Relaxed structures: amorphous Si73Al15Na12 oxide

A learned potential made each cell by melting and quenching, and DFT then relaxed it at 0 K.

A cell of the glass, with its volume free (Al6Na4O65Si27), relaxed in r2SCAN+rVV10:
102
Lattice="11.4425 0 0 0 11.4425 0 0 0 11.4425" pbc="T T T"
O 6.157 0.047 0.038
O 6.407 4.292 0.522
O 11.44 4.977 0.549
Si 4.946 4.994 0.579
Si 0.993 6.232 0.63
O 3.806 3.833 0.723
O 9.02 3.893 0.785
O 8.602 10.075 0.896
Si 3.232 2.379 1.086
O 1.932 10.401 1.127
Al 6.24 0.838 1.527
Si 7.524 3.708 1.53
Si 10.316 4.435 1.644
O 4.834 6.175 1.622
O 7.339 2.134 1.722
O 4.462 1.572 1.889
O 0.848 6.953 2.035
O 10.515 8.867 2.044
Na 11.331 11.145 1.973
O 2.071 2.572 2.19
Si 8.894 9.128 2.195
O 8.101 7.757 2.29
O 3.568 8.463 2.263
O 10.97 3.139 2.384
Si 2.586 9.713 2.446
O 9.9 5.617 2.614
O 7.489 4.612 2.868
Al 4.175 6.974 3.033
Si 0.17 8.104 2.958
O 5.862 11.431 3.017
Al 8.312 6.197 3.092
Si 0.87 2.784 3.232
Si 4.41 0.603 3.274
O 1.295 9.197 3.328
O 3.237 10.952 3.313
O 8.795 10.206 3.41
O 3.007 5.832 3.672
O 0.612 1.317 3.924
O 1.185 3.975 4.266
O 5.283 7.267 4.32
O 10.884 7.521 4.268
O 4.123 1.695 4.468
O 7.792 6.525 4.716
Si 2.177 5.163 4.838
Si 8.153 10.242 4.898
O 7.017 9.12 4.965
Si 6.614 7.563 5.138
O 7.477 0.267 5.178
Na 7.186 4.209 5.213
Si 0.64 0.735 5.471
O 0.296 10.601 5.545
O 1.31 6.291 5.63
Si 11.299 6.965 5.745
O 2.185 0.798 6.007
Si 3.726 1.178 5.966
O 3.065 4.424 5.994
O 9.314 9.947 5.976
O 4.891 0.087 6.244
O 11.017 1.552 6.326
O 10.302 5.798 6.27
Si 6.504 0.427 6.462
Si 10.788 9.815 6.612
O 11.247 8.256 6.714
O 6.454 7.372 6.76
O 6.532 1.901 7.116
O 3.855 2.32 7.212
O 7.953 5.21 7.291
Si 2.744 3.648 7.375
O 7.073 10.751 7.445
O 1.277 3.168 7.582
Si 9.572 5.25 7.605
Al 11.165 2.475 7.785
Si 6.78 6.236 7.837
O 5.412 5.436 7.981
O 10.01 3.78 8.07
O 10.891 10.421 8.106
O 8.403 8.671 8.226
Al 5.311 1.985 8.39
O 3.2 4.423 8.701
Si 7.456 9.905 8.709
O 9.818 6.372 8.787
O 5.057 0.491 9.142
O 10.903 1.404 9.171
Si 4.7 4.698 9.224
O 7.317 6.712 9.319
Si 8.763 7.493 9.288
Si 11.387 11.303 9.391
O 5.449 3.301 9.462
O 6.144 9.555 9.595
O 8.396 10.742 9.749
O 1.494 11.118 9.668
Na 9.22 2.739 10.108
Si 5.313 10.826 10.279
O 4.716 5.639 10.533
O 9.3 8.307 10.585
O 3.939 10.189 10.81
O 10.682 10.694 10.791
Si 9.251 9.941 10.868
O 1.983 6.682 11.011
Al 2.507 11.153 11.063
Na 3.896 7.891 11.271
O 2.785 1.428 11.35

A cell of the glass, with its volume free (Al5Na5O64Si27), relaxed in r2SCAN+rVV10:
101
Lattice="11.1781 0 0 0 11.1781 0 0 0 11.1781" pbc="T T T"
O 7.235 4.943 0.01
O 4.648 5.315 0.097
Al 9.093 10.857 0.055
O 5.462 1.905 0.185
O 9.719 5.689 0.2
O 5.745 10.413 0.236
Si 6.033 5.93 0.483
Si 1.589 6.912 0.521
O 8.587 9.238 0.491
O 10.549 0.275 0.885
O 3.224 3.144 0.939
Na 0.941 2.739 1.022
O 2.886 7.42 1.316
Si 4.568 2.397 1.43
O 0.312 6.979 1.506
Si 10.097 6.22 1.686
Si 8.308 8.71 1.989
O 3.063 9.905 2.083
O 6.267 5.841 2.237
O 8.963 7.225 2.221
O 4.188 1.134 2.363
O 5.522 3.34 2.357
O 6.79 8.651 2.44
Si 3.012 8.366 2.614
O 10.315 5 2.746
O 8.11 3.715 2.827
O 10.729 2.457 2.938
Si 3.151 0.079 2.952
O 1.687 0.831 2.986
Si 6.591 4.315 3.007
O 9.053 9.766 2.969
Al 5.926 7.459 3.275
Si 9.661 3.657 3.374
O 4.275 7.858 3.421
O 1.633 8.249 3.466
Si 0.398 1.344 3.825
O 10.631 0.124 4.26
Si 9.221 10.547 4.329
O 3.704 10.746 4.41
O 6.34 4.541 4.587
O 8.064 0.454 4.661
O 6.497 7.083 4.856
Si 1.291 7.652 4.904
O 9.67 3.462 4.966
O 10.844 7.503 5.128
O 0.96 1.962 5.22
O 1.975 6.23 5.155
O 5.616 1.098 5.438
Si 5.966 5.774 5.61
O 9.223 9.549 5.621
Si 4.322 0.182 5.766
Si 7.157 1.004 5.886
O 4.406 5.782 5.921
O 1.81 8.818 5.935
Si 9.903 8.219 6.225
O 7.682 2.459 6.324
O 3.148 1.042 6.403
Si 9.137 3.179 6.469
Si 2.867 5.732 6.451
Si 1.571 1.293 6.563
O 2.471 4.183 6.741
O 0.744 11.076 6.842
O 8.804 7.294 6.934
O 4.83 10.304 6.934
O 9.101 4.671 7.073
O 6.706 5.679 7.066
O 7.289 11.11 7.144
Si 1.097 9.533 7.184
O 10 2.275 7.481
Si 8.221 5.905 7.542
O 10.857 8.748 7.461
Na 9.628 0.015 7.681
O 2.599 6.631 7.717
Na 4.083 8.223 7.808
O 1.494 2.136 7.904
Si 6.02 10.575 8.071
Si 1.979 3.675 8.209
O 2.059 9.452 8.437
O 0.539 4.282 8.687
Na 0.748 6.467 8.893
O 6.241 9.189 8.895
Al 10.62 2.94 9.042
O 5.703 0.572 9.128
O 8.395 6.067 9.152
O 3.114 3.766 9.314
Na 8.32 8.284 9.661
O 9.206 3.607 9.849
O 10.169 10.66 9.759
Si 2.22 9.313 10.054
O 0.248 1.839 10.169
O 3.76 8.946 10.203
Si 8.641 4.973 10.394
O 1.305 8.019 10.505
Si 0.151 0.289 10.626
Al 5.454 8.947 10.574
Si 6.196 0.612 10.725
O 1.601 10.693 10.653
O 7.8 0.728 10.807
Al 3.232 4.431 10.895
O 1.8 5.442 11.118
O 6.188 7.446 11.142

A cell of the glass, with its volume free (Al6Na4O65Si27), relaxed in r2SCAN+rVV10:
102
Lattice="11.7109 0 0 0 11.7109 0 0 0 11.7109" pbc="T T T"
O 9.11 2.361 0.18
Al 11.428 5.355 0.287
Si 11.324 9.691 0.288
O 10.253 6.653 0.356
O 11.394 11.284 0.41
O 5.977 3.693 0.504
Si 9.105 7.722 0.644
O 5.736 7.058 0.741
Si 2.381 8.704 0.697
O 9.862 9.171 0.768
Si 0.149 1.058 0.869
Al 4.035 6.297 0.948
O 3.478 9.902 0.895
Si 3.273 1.448 1.109
O 1.717 1.086 1.234
O 0.866 9.11 1.165
O 6.123 10.456 1.406
O 3.581 2.967 1.543
O 2.911 7.446 1.501
O 8.485 0.116 1.584
Al 9.222 1.662 1.724
Si 4.98 3.757 1.819
O 0.342 4.884 1.885
Si 4.547 10.585 1.882
O 4.122 0.422 2.018
O 8.263 7.514 2.002
O 10.922 1.57 2.074
O 4.591 5.254 2.199
Al 6.695 6.729 2.265
Si 7.306 11.105 2.32
O 7.22 5.11 2.571
O 9.761 4.772 2.92
O 8.179 2.624 3.048
O 5.604 2.969 3.095
O 6.562 0.489 3.28
Si 11.339 4.983 3.285
Si 8.308 4.32 3.386
O 4.55 9.939 3.366
O 7.913 10.058 3.441
O 5.85 7.567 3.485
Si 6.7 2.013 3.706
Na 9.744 7.929 3.875
O 11.547 6.418 4.181
Si 5.084 8.708 4.244
O 11.533 4.135 4.719
O 8.071 4.387 4.977
Si 7.692 10.043 5.032
O 3.885 8.225 5.152
O 6.721 2.072 5.305
O 6.225 9.278 5.363
Si 11.315 5.528 5.599
O 8.614 8.922 5.741
O 7.781 11.446 5.804
O 9.808 5.99 5.978
Si 8.384 5.26 6.319
O 1.817 9.332 6.437
Si 6.992 1.005 6.494
O 7.305 6.437 6.517
Si 3.077 8.305 6.526
Al 7.255 8.131 6.59
O 2.49 6.822 6.678
O 0.381 5.52 7.002
O 5.585 0.572 7.108
O 3.17 11.318 7.077
O 0.477 11.702 7.297
Si 1.678 10.687 7.375
O 7.998 1.561 7.595
O 8.58 4.363 7.625
Na 10.021 0.261 7.679
O 4.101 8.525 7.781
Si 1.528 6.311 7.85
Si 4.348 0.107 8.034
O 6.728 8.909 8.007
Al 8.457 2.914 8.585
O 0.88 7.548 8.688
Si 5.3 9.08 8.736
O 3.671 1.38 8.788
O 2.383 5.362 8.806
Na 0.855 1.707 8.931
O 1.745 10.077 8.908
O 4.922 10.646 9.025
O 9.974 2.321 9.275
Si 1.192 8.789 9.692
O 5.036 3.341 9.818
Na 8.938 5.617 9.915
O 7.58 3.453 9.976
Si 3.785 2.363 10.065
O 5.47 8.201 10.11
O 2.457 3.292 10.238
Si 2.423 4.96 10.389
O 6.457 5.666 10.371
O 11.521 9.199 10.455
Si 6.251 4.038 10.637
Si 10.252 2.743 10.835
O 2.305 8.411 10.805
O 10.508 4.321 10.923
Si 6.401 7.188 10.953
O 1.144 5.578 11.083
O 7.973 7.647 11.114
O 11.657 1.948 11.214
O 3.74 5.468 11.169
O 3.848 1.324 11.303

A cell of the glass, with its volume free (Al5Na5O64Si27), relaxed in r2SCAN+rVV10:
101
Lattice="11.3062 0 0 0 11.3062 0 0 0 11.3062" pbc="T T T"
O 11.204 9.592 0.016
O 8.316 4.99 0.089
O 8.48 9.45 0.085
Al 10.034 5.252 0.181
O 10.331 6.934 0.478
Si 0.3 7.92 0.48
O 2.477 10.076 0.612
Al 9.711 10.54 0.554
O 1.576 3.073 0.845
Na 8.627 2.434 0.949
O 4.596 8.665 0.933
O 5.24 2.233 1.005
O 10.445 4.012 1.396
O 6.721 6.521 1.445
Si 3.652 9.749 1.674
Si 0.46 3.324 2.043
Al 5.681 7.791 2.02
O 0.552 8.326 2.035
O 4.362 11.19 1.952
O 10.033 11.088 2.14
Si 5.265 1.176 2.24
O 6.839 0.764 2.444
O 6.737 9.055 2.561
O 0.107 1.93 2.766
Na 8.524 6.056 2.886
O 9.352 8.463 2.864
O 1.13 4.314 3.128
O 3.087 9.15 3.072
Si 10.415 0.782 3.343
O 4.733 7.139 3.321
Si 10.88 8.036 3.271
O 10.817 6.382 3.433
O 4.805 2.005 3.535
Si 7.967 8.973 3.534
O 2.157 6.646 3.632
O 8.971 1.574 3.659
Si 7.658 0.647 3.843
Si 0.914 5.686 3.946
Si 3.346 7.726 3.854
O 8.089 10.432 4.265
O 7.736 7.766 4.615
O 0.124 8.644 4.61
O 10.875 0.081 4.687
O 6.705 1.089 5.079
Si 5.263 1.91 5.091
O 0.726 5.424 5.517
O 3.384 8.009 5.452
O 5.662 3.392 5.599
O 6.323 5.897 5.679
Al 11.035 9.95 5.663
O 4.137 1.201 5.916
Si 6.959 7.347 5.965
O 5.846 8.476 6.324
Si 5.473 4.743 6.407
O 3.886 5.135 6.503
O 9.593 9.325 6.535
Na 7.525 10.585 6.568
Si 4.244 8.495 6.719
O 0.923 10.144 6.871
Si 0.339 5.686 7.05
O 8.034 7.276 7.155
O 10.606 6.892 7.29
O 3.825 9.873 7.32
Al 3.931 0.293 7.362
Si 9.453 8.028 7.484
O 11.172 4.235 7.608
Si 3.29 5.915 7.793
O 6.01 4.678 7.948
O 1.705 6.065 7.857
O 4.009 7.369 7.92
O 5.616 0.372 7.982
O 2.365 0.776 8.021
Si 1.136 11.046 8.147
O 10.931 0.334 8.59
O 8.142 0.607 8.701
O 9.318 8.52 9.032
Si 6.646 0.009 9.142
Si 11.093 3.617 9.101
O 3.706 5.065 9.143
O 9.826 2.611 9.181
Si 9.632 0.996 9.315
O 6.92 9.707 9.27
Si 5.244 4.51 9.36
O 1.612 10.097 9.435
O 1.178 2.869 9.581
O 5.279 2.953 9.719
Si 8.04 8.751 10.032
O 10.96 4.859 10.096
Na 3.415 8.487 10.052
O 7.369 7.308 10.287
O 5.939 0.573 10.512
O 5.817 5.321 10.599
Na 1.88 5.359 10.589
O 3.311 1.612 10.684
Si 4.916 1.814 10.784
O 9.507 0.675 10.892
Si 1.768 2.072 10.871
O 1.567 7.493 10.973
Si 1.274 10.454 10.957
O 0.93 0.716 11.16
Si 7.104 6.05 11.266

A cell of the glass, with its volume free (Al6Na4O65Si27), relaxed in r2SCAN+rVV10:
102
Lattice="11.7104 0 0 0 11.7104 0 0 0 11.7104" pbc="T T T"
O 2.987 0.005 0.06
O 4.99 8.326 0.071
O 2.993 6.538 0.178
Si 1.419 6.519 0.52
Si 4.363 0.538 0.595
O 0.862 4.995 0.576
O 0.994 10.196 0.64
O 8.834 7.332 0.712
O 10.143 9.749 0.908
O 5.248 10.884 0.945
O 11.077 2.851 1.018
Si 0.181 1.423 1.138
Si 6.733 3.856 1.052
O 8.152 4.557 1.218
O 5.558 4.91 1.176
O 7.229 9.699 1.302
Al 8.813 8.969 1.58
Si 11.437 10.328 1.648
Si 11.602 4.303 1.684
O 3.139 3.752 1.783
O 1.051 7.351 1.837
O 11.131 0.213 1.918
Al 8.87 5.936 1.919
O 1.548 1.663 1.97
O 10.451 5.325 2.011
O 4.456 1.252 2.06
O 6.666 2.694 2.241
Al 4.249 4.966 2.301
Si 6.153 10.49 2.276
Si 2.104 2.992 2.712
O 3.432 6.353 2.883
O 6.654 0.148 2.976
Si 5.788 1.538 2.959
O 0.767 3.905 2.992
O 0.124 9.503 3.001
Si 0.714 8.005 3.257
O 8.825 8.957 3.287
O 5.441 9.509 3.302
O 8.051 6.494 3.374
O 4.91 4.341 3.859
O 11.304 7.046 3.929
O 2.782 2.634 4.143
O 1.993 8.019 4.25
Na 7.313 4.338 4.269
Si 8.267 7.838 4.286
Si 3.186 6.903 4.35
O 5.345 1.926 4.491
Si 4.218 3.147 4.675
Si 5.442 8.876 4.82
O 4.546 7.56 4.91
O 9.811 5.031 5.085
O 6.978 8.401 5.094
Si 10.564 6.47 5.224
O 2.793 5.761 5.45
O 9.369 7.578 5.482
O 4.845 9.976 5.809
O 8.194 3.226 6.135
O 3.988 3.526 6.248
Si 9.336 4.238 6.484
O 11.601 6.321 6.451
Si 3.044 4.81 6.723
Na 6.323 2.229 6.846
Na 9.108 9.349 6.968
O 10.77 3.88 7.241
O 1.589 4.435 7.329
Si 4.514 10.03 7.425
Si 0.121 5.091 7.511
O 8.878 5.451 7.497
O 2.915 9.698 7.698
O 3.856 5.486 7.93
O 4.944 11.534 7.855
O 7.666 10.596 8.108
O 7.826 7.745 8.152
O 5.364 8.88 8.168
O 6.447 5.354 8.29
Si 7.828 6.178 8.444
O 0.736 8.391 8.701
Al 6.959 9.149 8.848
Al 6.419 11.628 8.807
Si 5.008 5.211 9.018
O 11.621 5.831 8.959
Si 2.117 9.238 9.027
O 6.611 1.645 9.122
O 4.932 3.679 9.587
Si 11.631 7.324 9.629
O 1.634 10.594 9.806
O 10.114 7.847 9.982
O 3.053 8.324 9.97
O 8.296 6.009 10.069
O 4.88 6.328 10.145
Si 5.83 2.493 10.243
O 6.158 10.556 10.154
O 7.567 8.574 10.577
Si 8.729 7.444 10.734
Si 3.987 7.419 10.946
Na 9.198 3.793 10.973
O 0.626 7.259 11.05
O 4.958 1.502 11.179
O 6.907 3.161 11.281
Si 1.537 11.257 11.259
O 0.559 0.862 11.353
Al 6.192 9.511 11.488
